Relaxed structures from a DFT study of interstitial H in amorphous In-Ga-Zn oxide (In:Ga:Zn = 4:2:3)

They can include metastable forms and reference structures, such as a clean host or a free molecule. Learned potentials proposed many of the starting structures, and made any amorphous part.

A periodic cell (Ga16HIn32O96Zn24, charge -1), relaxed in HSE06:
169
Lattice="12.8314 0 0 0 12.8314 0 0 0 12.8314" pbc="T T T"
O 11.917 10.001 0.026
O 11.668 1.528 0.077
O 4.81 2.725 0.073
Zn 7.236 9.478 0.18
In 6.763 1.835 0.288
O 0.787 12.314 0.274
O 5.341 10.31 0.399
O 12.379 4.428 0.495
O 2.202 9.342 0.531
O 9.607 12.52 0.454
Zn 4.053 8.902 0.628
Zn 0.612 1.376 0.67
O 8.684 2.737 0.686
O 6.343 5.625 0.699
Zn 8.402 6.174 0.808
O 2.058 2.341 1.129
In 1.757 4.381 1.103
O 1.962 6.469 1.066
In 3.777 1.049 1.165
O 7.78 7.941 1.19
Zn 5.237 4.15 1.413
O 11.796 7.091 1.395
O 5.853 0.456 1.509
In 10.253 1.553 1.615
In 1.643 10.933 1.657
Zn 11.393 9.052 1.766
O 7.66 10.662 1.758
O 9.118 5.074 2.22
O 4.674 7.83 2.247
O 3.497 11.811 2.176
In 11.335 5.022 2.324
Zn 6.384 7.002 2.255
In 5.695 11.28 2.255
O 6.53 3.083 2.399
Zn 3.45 6.382 2.418
In 9.349 11.604 2.372
O 3.624 4.481 2.464
O 11.207 12.685 2.474
O 0.35 9.403 2.643
Ga 8.311 3.361 2.726
In 0.796 7.325 2.71
O 11.057 3.022 2.916
Zn 8.033 8.948 2.924
O 0.573 5.161 3.022
O 9.975 9.612 2.991
O 8.738 1.516 3.206
O 3.944 1.49 3.308
Zn 5.93 1.415 3.444
O 1.091 11.923 3.463
O 6.124 9.641 3.724
O 7.666 7.085 3.8
Ga 12.291 12.644 3.903
Zn 3.538 3.218 4.038
O 10.828 6.223 4.004
O 2.596 7.35 3.956
Ga 9.03 5.896 4.126
In 4.382 8.554 4.218
O 5.553 12.313 4.156
In 3.369 12.409 4.213
O 8.627 11.742 4.341
O 1.665 2.786 4.374
O 8.789 4.04 4.466
Ga 0.789 4.348 4.636
In 0.636 10.055 4.614
O 2.986 10.162 4.724
O 0.136 7.84 4.858
Zn 10.024 10.131 4.909
Ga 8.279 0.656 5.035
In 10.598 2.75 4.966
O 11.664 11.283 5.032
O 12.34 1.17 5.144
O 6.88 1.996 5.212
O 5.337 7.038 5.266
In 6.742 10.918 5.326
O 12.069 4.076 5.598
Ga 1.236 1.613 5.713
O 2.149 0.053 5.834
O 9.821 1.098 5.943
O 4.287 3.509 5.895
O 1.809 5.171 5.94
Zn 5.077 5.279 5.926
In 11.285 6.975 5.908
O 8.162 9.389 5.925
Zn 7.725 3.576 6.044
O 9.14 6.576 6.042
In 1.769 7.196 5.995
In 7.185 7.46 6.126
O 10.962 9.011 6.454
O 5.117 10.427 6.528
O 7.381 12.595 6.515
Zn 11.224 12.667 6.509
Ga 3.286 10.002 6.581
O 1.05 10.172 6.635
Zn 5.577 1.974 6.685
O 6.88 5.17 6.743
O 3.352 8.166 6.856
O 9.452 3.496 7.056
O 1.332 2.54 7.308
O 4.379 0.685 7.396
In 2.87 4.069 7.51
Ga 12.519 9.314 7.525
Zn 9.343 9.629 7.459
In 12.531 3.989 7.629
Zn 9.339 5.381 7.563
Zn 1.587 12.032 7.561
O 0.422 7.63 7.653
O 11.321 5.777 7.758
O 4.385 5.526 7.868
O 10.007 11.546 7.876
Ga 8.313 12.266 8.043
O 12.529 12.578 7.992
Ga 4.368 7.346 8.228
O 6.164 7.848 8.175
O 3.091 10.915 8.154
In 5.17 11.667 8.227
O 6.396 2.702 8.452
O 11.716 2.355 8.633
O 7.173 10.962 8.597
O 1.267 4.96 8.694
In 9.644 2.473 8.781
In 6.316 4.768 8.793
Ga 3.706 1.302 9.002
O 9.038 8.5 9.034
O 11.831 9.759 9.116
O 8.396 0.874 9.199
O 8.368 5.179 9.22
O 2.061 0.451 9.286
Ga 0.231 1.177 9.274
In 12.628 6.616 9.346
H 9.936 8.711 9.348
Ga 11.418 11.513 9.325
O 3.479 3.068 9.447
O 3.315 7.711 9.677
In 6.794 9.223 9.744
O 5.181 0.455 9.844
Zn 3.119 9.64 9.753
Ga 6.762 1.537 9.966
O 4.949 10.352 10.032
Zn 1.616 3.907 10.305
In 8.968 6.688 10.455
O 12.476 12.622 10.529
O 5.391 5.178 10.629
O 12.357 4.985 10.688
O 10.953 7.339 10.707
O 1.658 10.379 10.678
O 0.709 2.274 10.773
O 9.978 2.874 10.787
O 10.234 11.324 10.839
O 7.145 7.525 11.065
O 7.106 2.942 11.207
O 0.77 7.423 11.236
In 1.834 12.313 11.192
Zn 4.306 3.686 11.27
O 7.386 10.448 11.386
In 2.705 6.745 11.52
O 6.998 0.348 11.624
In 11.856 3.18 11.575
In 5.398 11.713 11.601
Zn 8.549 12.011 11.634
Ga 8.688 3.63 11.818
O 2.592 4.67 11.828
In 10.146 9.278 11.796
Ga 5.894 6.428 11.874
Zn 0.788 9.296 11.977
O 9.191 5.362 12.099
O 3.605 12.758 12.179
In 12.08 6.342 12.29
O 4.435 7.415 12.291
In 11.539 12.144 12.418

A periodic cell (Ga16HIn32O96Zn24, charge -1), relaxed in r2SCAN:
169
Lattice="12.8314 0 0 0 12.8314 0 0 0 12.8314" pbc="T T T"
O 4.757 2.605 0.095
Zn 0.647 1.514 0.192
Zn 7.314 9.308 0.193
O 0.735 12.322 0.234
In 6.725 1.685 0.327
O 12.582 4.485 0.258
O 5.462 10.175 0.345
H 6.95 5.171 0.51
O 9.56 12.583 0.455
O 6.024 5.466 0.629
O 2.178 9.285 0.561
Zn 4.072 8.865 0.687
O 8.566 2.752 0.77
Zn 9.14 6.288 0.94
O 2.116 6.461 1.041
O 2.006 2.295 1.124
In 1.766 4.361 1.095
O 5.675 0.16 1.177
In 3.664 0.973 1.196
O 7.954 7.808 1.228
O 12.056 7.344 1.403
In 10.283 1.641 1.531
Zn 5.071 3.918 1.518
In 1.623 10.974 1.64
Zn 11.421 9.181 1.694
O 7.707 10.588 1.78
In 11.363 5.15 2.163
O 4.879 7.722 2.25
O 3.52 11.682 2.204
Zn 6.629 6.808 2.325
In 5.718 11.181 2.267
O 6.391 2.793 2.411
O 8.131 5.219 2.401
Zn 3.585 6.34 2.401
In 9.362 11.652 2.38
O 11.226 12.742 2.407
O 3.559 4.432 2.558
In 0.94 7.453 2.631
O 0.367 9.544 2.672
O 11.045 3.15 2.779
Ga 8.132 3.336 2.783
Zn 8.163 8.938 2.904
O 0.57 5.222 2.971
O 10.06 9.687 3.007
O 3.88 1.433 3.325
O 8.802 1.548 3.253
O 1.146 11.996 3.501
Zn 5.83 1.381 3.659
O 6.108 9.681 3.79
Ga 12.305 12.666 3.835
O 10.689 6.264 3.872
O 2.66 7.343 3.929
O 7.725 7.337 3.989
Zn 3.504 3.164 4.102
Ga 8.905 5.901 4.136
In 4.444 8.506 4.211
In 3.331 12.347 4.24
O 5.576 12.33 4.157
O 1.637 2.825 4.44
O 8.631 11.773 4.36
O 8.836 4.014 4.478
Ga 0.755 4.406 4.592
In 0.621 10.105 4.689
In 10.605 2.738 4.814
O 3.007 10.162 4.824
O 0.174 7.875 4.852
Zn 9.986 10.162 4.991
O 11.639 11.322 4.999
Ga 8.3 0.686 5.059
O 12.311 1.2 5.081
O 6.914 2.044 5.26
O 5.36 6.989 5.287
In 6.797 10.934 5.366
O 12.016 4.117 5.521
Ga 1.185 1.606 5.729
In 11.26 6.998 5.768
O 2.162 0.091 5.895
O 4.27 3.468 5.924
Zn 5.084 5.238 5.914
O 9.82 1.171 5.978
O 1.708 5.189 6.007
In 1.806 7.232 5.994
Zn 7.851 3.587 6.117
O 9.15 6.573 6.086
O 8.271 9.468 6.076
In 7.203 7.522 6.178
Zn 11.204 12.698 6.442
O 11.036 8.984 6.556
O 5.233 10.405 6.637
O 7.4 12.62 6.561
Zn 5.648 1.961 6.741
O 6.883 5.133 6.723
Ga 3.411 9.998 6.652
O 0.987 10.265 6.737
O 3.419 8.162 6.866
O 9.59 3.585 7.112
O 4.451 0.647 7.4
O 1.205 2.501 7.369
In 2.823 4.051 7.495
In 12.405 3.972 7.569
Zn 9.453 5.474 7.635
Zn 1.631 12.024 7.581
O 11.441 5.892 7.67
Ga 12.55 9.297 7.661
Zn 9.466 9.455 7.666
O 4.352 5.503 7.846
O 0.651 7.728 7.795
O 10.071 11.541 7.815
O 12.529 12.726 7.934
Ga 8.396 12.271 8.053
O 6.183 7.813 8.207
O 3.162 10.892 8.239
Ga 4.379 7.312 8.266
In 5.245 11.663 8.337
O 6.479 2.675 8.46
In 6.325 4.762 8.741
O 1.211 4.795 8.839
O 7.242 11.079 8.804
O 11.695 2.517 8.919
In 9.547 2.592 8.863
Ga 3.726 1.281 8.972
O 2.072 0.463 9.244
O 8.43 0.884 9.217
Ga 0.295 1.286 9.232
O 8.401 5.15 9.219
Ga 11.471 11.697 9.217
In 0.021 6.49 9.289
O 9.034 8.539 9.297
O 11.813 9.858 9.254
O 3.547 3.057 9.393
O 3.309 7.654 9.716
In 6.944 9.227 9.775
Zn 3.245 9.583 9.844
O 5.129 0.464 9.916
Ga 6.763 1.457 9.969
O 5.076 10.348 10.19
Zn 1.904 3.742 10.358
O 11.621 5.325 10.547
In 8.848 6.659 10.534
O 12.567 12.683 10.482
O 5.418 5.168 10.569
O 1.681 10.248 10.673
O 10.247 11.62 10.684
O 0.756 2.309 10.867
O 9.828 2.939 10.882
In 10.215 9.499 10.946
In 1.762 12.212 11.112
O 0.655 7.395 11.207
O 7.052 7.612 11.15
O 6.954 2.821 11.261
Zn 4.488 3.667 11.334
In 11.807 3.349 11.353
O 8.167 10.078 11.496
O 6.997 0.202 11.582
In 2.626 6.755 11.64
O 10.272 7.583 11.723
Zn 8.555 11.98 11.66
O 2.72 4.648 11.845
Ga 5.818 6.46 11.795
In 5.258 11.791 11.778
Ga 8.502 3.611 11.89
Zn 0.703 9.298 12.008
O 8.396 5.372 12.196
O 3.434 12.709 12.198
In 11.935 6.446 12.338
O 4.399 7.442 12.289
In 11.503 12.216 12.391
O 11.716 10.009 12.644
O 11.61 1.613 12.731

A periodic cell (Ga16HIn32O96Zn24, charge -1), relaxed in HSE06:
169
Lattice="12.8314 0 0 0 12.8314 0 0 0 12.8314" pbc="T T T"
O 4.774 2.606 0.071
Zn 7.323 9.305 0.196
In 6.726 1.693 0.314
O 12.632 4.468 0.284
O 5.463 10.225 0.338
O 0.729 12.305 0.288
H 6.958 5.205 0.405
O 9.573 12.572 0.462
Zn 0.559 1.431 0.582
O 6.037 5.487 0.578
O 2.195 9.309 0.55
Zn 4.089 8.878 0.673
O 8.556 2.747 0.753
Zn 9.157 6.205 0.978
O 2.108 6.459 1.042
O 2.04 2.298 1.137
In 1.786 4.366 1.081
In 3.706 0.983 1.215
O 7.992 7.788 1.209
O 5.76 0.303 1.442
O 12.103 7.394 1.366
Zn 5.092 3.953 1.477
In 10.231 1.639 1.563
Zn 11.459 9.204 1.681
In 1.652 10.951 1.667
O 7.71 10.573 1.784
In 11.336 5.129 2.161
O 4.891 7.711 2.241
O 3.532 11.693 2.205
Zn 6.654 6.808 2.312
In 5.731 11.192 2.271
O 6.367 2.871 2.434
Zn 3.568 6.354 2.392
In 9.358 11.645 2.374
O 11.202 12.76 2.444
O 3.563 4.441 2.519
O 8.084 5.227 2.454
In 0.921 7.428 2.647
O 0.402 9.528 2.697
O 11.089 3.113 2.787
Ga 8.092 3.356 2.827
Zn 8.22 8.914 2.87
O 0.545 5.232 2.976
O 10.085 9.709 2.992
O 8.769 1.572 3.235
O 3.862 1.423 3.335
Zn 5.844 1.32 3.534
O 1.135 11.984 3.499
O 6.074 9.695 3.781
O 10.702 6.247 3.914
O 2.653 7.355 3.925
Ga 12.296 12.648 3.856
O 7.754 7.36 3.996
Zn 3.503 3.167 4.07
Ga 8.912 5.907 4.159
In 4.446 8.497 4.188
In 3.343 12.343 4.243
O 5.548 12.309 4.193
O 8.609 11.786 4.331
O 1.632 2.836 4.418
O 8.863 4.013 4.493
Ga 0.745 4.409 4.588
In 0.626 10.097 4.695
In 10.623 2.732 4.798
O 3.01 10.153 4.823
O 0.166 7.87 4.879
Zn 9.978 10.176 4.983
O 11.639 11.31 5.014
Ga 8.29 0.688 5.057
O 12.332 1.181 5.095
O 6.904 2.022 5.237
O 5.372 7.015 5.289
In 6.788 10.934 5.351
O 12.027 4.08 5.536
Ga 1.208 1.613 5.709
In 11.25 6.99 5.796
O 2.17 0.089 5.88
O 9.832 1.173 5.93
O 4.26 3.489 5.903
Zn 5.094 5.257 5.922
O 1.713 5.202 5.982
In 1.79 7.235 6.004
Zn 7.843 3.557 6.114
O 9.135 6.577 6.108
O 8.266 9.483 6.067
In 7.207 7.54 6.169
Zn 11.216 12.713 6.456
O 11.023 8.969 6.564
Ga 3.437 9.977 6.634
O 5.25 10.392 6.639
O 7.422 12.6 6.554
Zn 5.608 1.973 6.697
O 6.879 5.114 6.719
O 0.969 10.247 6.731
O 3.397 8.15 6.874
O 9.516 3.559 7.169
O 1.258 2.516 7.337
O 4.446 0.643 7.404
In 2.833 4.062 7.469
In 12.44 3.961 7.565
Zn 9.438 5.449 7.647
Zn 1.635 12.013 7.566
O 11.438 5.859 7.674
Ga 12.536 9.29 7.657
Zn 9.461 9.465 7.659
O 4.353 5.505 7.847
O 0.618 7.716 7.809
O 10.068 11.565 7.831
O 12.547 12.692 7.952
Ga 8.385 12.27 8.062
O 6.169 7.83 8.192
O 3.161 10.881 8.204
Ga 4.373 7.31 8.269
In 5.233 11.664 8.308
O 6.415 2.671 8.454
In 6.333 4.75 8.729
O 11.691 2.44 8.773
O 1.225 4.818 8.79
O 7.216 11.105 8.821
In 9.602 2.541 8.885
Ga 3.719 1.281 8.967
O 8.407 0.89 9.222
Ga 0.293 1.273 9.227
O 8.366 5.218 9.232
O 11.804 9.861 9.248
Ga 11.476 11.694 9.228
O 2.079 0.455 9.269
In 0.013 6.474 9.299
O 8.995 8.571 9.288
O 3.54 3.053 9.386
O 3.304 7.659 9.716
In 6.934 9.233 9.748
Zn 3.196 9.589 9.815
O 5.128 0.454 9.904
Ga 6.741 1.468 9.941
O 5.058 10.329 10.147
Zn 1.888 3.763 10.317
O 12.561 12.687 10.506
O 5.43 5.153 10.555
O 11.731 5.271 10.587
In 8.795 6.692 10.561
O 1.7 10.322 10.709
O 10.239 11.627 10.685
O 0.722 2.344 10.766
O 9.903 2.958 10.885
In 10.205 9.51 10.921
O 7.009 7.637 11.148
O 7.011 2.782 11.245
O 0.649 7.402 11.212
In 1.757 12.279 11.168
Zn 4.453 3.668 11.304
In 11.864 3.326 11.453
O 8.17 10.068 11.492
O 6.939 0.161 11.643
In 2.596 6.763 11.649
O 10.338 7.576 11.583
In 5.229 11.748 11.692
Zn 8.534 11.97 11.688
O 2.706 4.662 11.819
Ga 5.775 6.469 11.762
Ga 8.541 3.6 11.875
Zn 0.71 9.314 11.997
O 8.391 5.357 12.192
O 3.472 12.71 12.233
O 4.367 7.447 12.276
In 11.926 6.433 12.356
In 11.499 12.214 12.379
O 11.71 10.034 12.628
O 11.624 1.597 12.813
